Computed properties of Au2PbGa2 (P63/mmc)

Au2PbGa2 was modelled from Pt2SnSi2 (P63/mmc; itself a constructed crystal) by replacing Sn by Pb, then replacing Si by Ga, then replacing Pt by Au.

The geometry is from r2SCAN (our DFT code, 500 eV cutoff) under symmetry constraints. Values from the hybrid HSE06 (our DFT code) and PBEsol (our DFT code) follow a separate relaxation.

Computing times, on virtual CPUs of a shared AMD EPYC server
Method | k-points | One run
r2SCAN (our DFT code) | 9×9×3 | 60 s on 1 CPU
r2SCAN (VASP) | 9×9×3 | not given
PBEsol (our DFT code) | 9×9×3 | 42 s on 1 CPU
r2SCAN+rVV10 (our DFT code) | 9×9×3 | 39 s on 1 CPU
HSE06 (our DFT code) | 9×9×3 | 36 s on 12 CPUs
One run is the wall time to compute the 10-atom cell from scratch, at fixed geometry with those k-points, plus any analysis of its bands, orbitals and charges, which differs between methods.

HSE06 tends to make a metal's bands too wide and its moments too large, so a GGA is often nearer to measurement. The density of states is a broadened average over interpolated bands, and can be 20% or more from the value at the Fermi level itself.

The crystal is hexagonal (P63/mmc). Its primitive cell in JSON:
{"lattice_angstrom": [[4.3803, 0.0, 0.0], [-2.1902, 3.7935, 0.0], [0.0, 0.0, 13.0088]], "species": ["Ga", "Ga", "Ga", "Ga", "Pb", "Pb", "Au", "Au", "Au", "Au"], "fractional": [[0.3333, 0.6667, 0.5687], [0.6667, 0.3333, 0.4313], [0.6667, 0.3333, 0.0687], [0.3333, 0.6667, 0.9313], [0.0, 0.0, 0.25], [0.0, 0.0, 0.75], [0.3333, 0.6667, 0.1297], [0.6667, 0.3333, 0.8703], [0.6667, 0.3333, 0.6297], [0.3333, 0.6667, 0.3703]]}

At 0 K, PBEsol finds no imaginary vibration at the zone centre.

Property | Method and value
Formation energy (eV/atom) | r2SCAN gives −0.167, HSE06 gives −0.151, PBEsol gives −0.167
Volume per atom (Å³) | r2SCAN gives 21.62, HSE06 gives 21.74, PBEsol gives 21.19
Bulk modulus (GPa) | r2SCAN gives 75, HSE06 gives 71, PBEsol gives 80
Density of states at E_F (states/eV per atom) | r2SCAN gives 0.34, HSE06 gives 0.30, PBEsol gives 0.35

It has no band gap in r2SCAN. It has none in HSE06 either. With 12×12×4 k-points in place of 9×9×3, r2SCAN gives a density of states at E_F of 0.38 states/eV per atom.